Relaxed structures: P-3m1 La2O3(0001) on Fm-3m K2PdCl6(111)

3 cells of La2O3(0001) on 1 of K2PdCl6(111), with [01-10] along [10-1]; the film is strained by +0.1% and +0.1% in the plane and +0.1% along its normal. The learned potential PET-MAD placed the film on the substrate, for up to three pairs of terminations. DFT then relaxed up to 6 Å on each side of the interface, with the rest of the substrate held and the rest of the film rigid, and the same atoms of each slab alone.

The interface (24 Cl, 8 K, 18 La, 27 O and 4 Pd atoms), relaxed in r2SCAN+rVV10:
81
Lattice="6.8025 0 0 -3.4013 5.8911 0 0 0 51.2" pbc="T T F"
Cl 1.654 0.953 6.513
Cl 5.155 0.95 6.516
Cl 3.404 3.986 6.512
K 0.006 3.923 6.719
Pd -3.395 5.889 7.839
Cl 0.002 1.878 9.208
Cl -1.766 4.949 9.209
Cl 1.779 4.946 9.206
K 3.406 1.963 9.291
K 0 0 12.074
Cl 3.401 0.068 12.122
Cl 1.76 2.912 12.122
Cl 5.043 2.912 12.122
Pd 3.401 1.964 13.462
Cl 1.76 1.016 14.803
Cl 5.043 1.016 14.803
Cl 3.401 3.859 14.803
K 0 3.927 14.851
K 3.401 1.964 17.628
Cl 0 2.032 17.676
Cl -1.642 4.875 17.676
Cl 1.642 4.875 17.676
Pd 0 3.927 19.017
K 0 0 20.405
Cl -1.642 2.98 20.357
Cl 1.642 2.98 20.357
Cl 0 5.823 20.357
K -0.001 3.925 23.116
Cl 5.147 0.874 23.231
Cl 1.587 0.991 23.234
Cl 3.469 4.013 23.229
Pd 3.4 5.885 24.639
K 3.401 1.96 25.51
Cl -0.08 1.9 26.004
Cl 1.784 4.861 25.997
Cl -1.713 4.996 26.001
O 3.399 1.95 28.084
O -0.002 3.912 28.232
La 4.48 0.016 28.909
La 1.185 1.978 28.911
La 4.533 3.851 28.912
O 3.398 5.875 29.011
O 2.536 0.033 30.396
O 5.488 2.158 30.398
O 2.172 3.652 30.399
La 3.399 1.948 31.913
La -0.002 3.911 31.902
La 3.398 5.875 31.851
O 1.089 1.906 32.549
O -2.285 3.969 32.549
O 1.188 5.859 32.55
O 3.398 1.947 34.342
O -0.003 3.911 34.342
O 3.398 5.875 34.342
La 1.131 1.947 35.001
La 4.532 3.911 35.001
La 1.131 5.875 35.001
O 5.666 1.947 36.493
O 2.265 3.911 36.493
O -1.137 5.875 36.493
La 3.398 1.947 37.985
La -0.003 3.911 37.985
La 3.398 5.875 37.985
O 1.131 1.947 38.644
O 4.532 3.911 38.644
O 1.131 5.875 38.644
O 3.398 1.949 40.409
O -0.003 3.913 40.409
O 3.398 5.876 40.409
La 1.127 1.946 41.081
La 4.528 3.91 41.081
La 1.127 5.873 41.081
O 5.668 1.955 42.575
O 2.266 3.918 42.575
O -1.135 5.882 42.575
La 3.397 1.945 44.107
La -0.004 3.909 44.107
La 3.397 5.872 44.107
O 1.131 1.946 44.736
O 4.532 3.91 44.736
O 1.131 5.873 44.736

The strained slab of P-3m1 La2O3(0001) alone (18 La and 27 O atoms), relaxed in r2SCAN+rVV10:
45
Lattice="6.8025 0 0 -3.4013 5.8911 0 0 0 30.24" pbc="T T F"
O 3.396 1.939 6.925
O -0.005 3.903 6.925
O 3.396 5.866 6.925
La 1.129 1.939 7.533
La 4.53 3.903 7.533
La 1.129 5.867 7.533
O 5.665 1.938 9.04
O 2.263 3.902 9.04
O -1.138 5.866 9.04
La 3.396 1.939 10.525
La -0.005 3.903 10.525
La 3.396 5.866 10.525
O 1.129 1.939 11.184
O 4.53 3.903 11.184
O 1.129 5.866 11.184
O 3.396 1.939 12.968
O -0.005 3.903 12.968
O 3.396 5.867 12.968
La 1.129 1.939 13.627
La 4.53 3.903 13.627
La 1.129 5.867 13.627
O 5.664 1.939 15.119
O 2.263 3.903 15.119
O -1.139 5.867 15.119
La 3.396 1.939 16.611
La -0.005 3.903 16.611
La 3.396 5.867 16.611
O 1.129 1.939 17.27
O 4.53 3.903 17.27
O 1.129 5.867 17.27
O 3.396 1.941 19.034
O -0.005 3.905 19.034
O 3.396 5.868 19.034
La 1.125 1.938 19.706
La 4.526 3.902 19.706
La 1.125 5.865 19.706
O 5.666 1.947 21.2
O 2.264 3.91 21.2
O -1.137 5.874 21.2
La 3.395 1.937 22.732
La -0.006 3.901 22.732
La 3.395 5.864 22.732
O 1.129 1.938 23.362
O 4.53 3.902 23.362
O 1.129 5.865 23.362
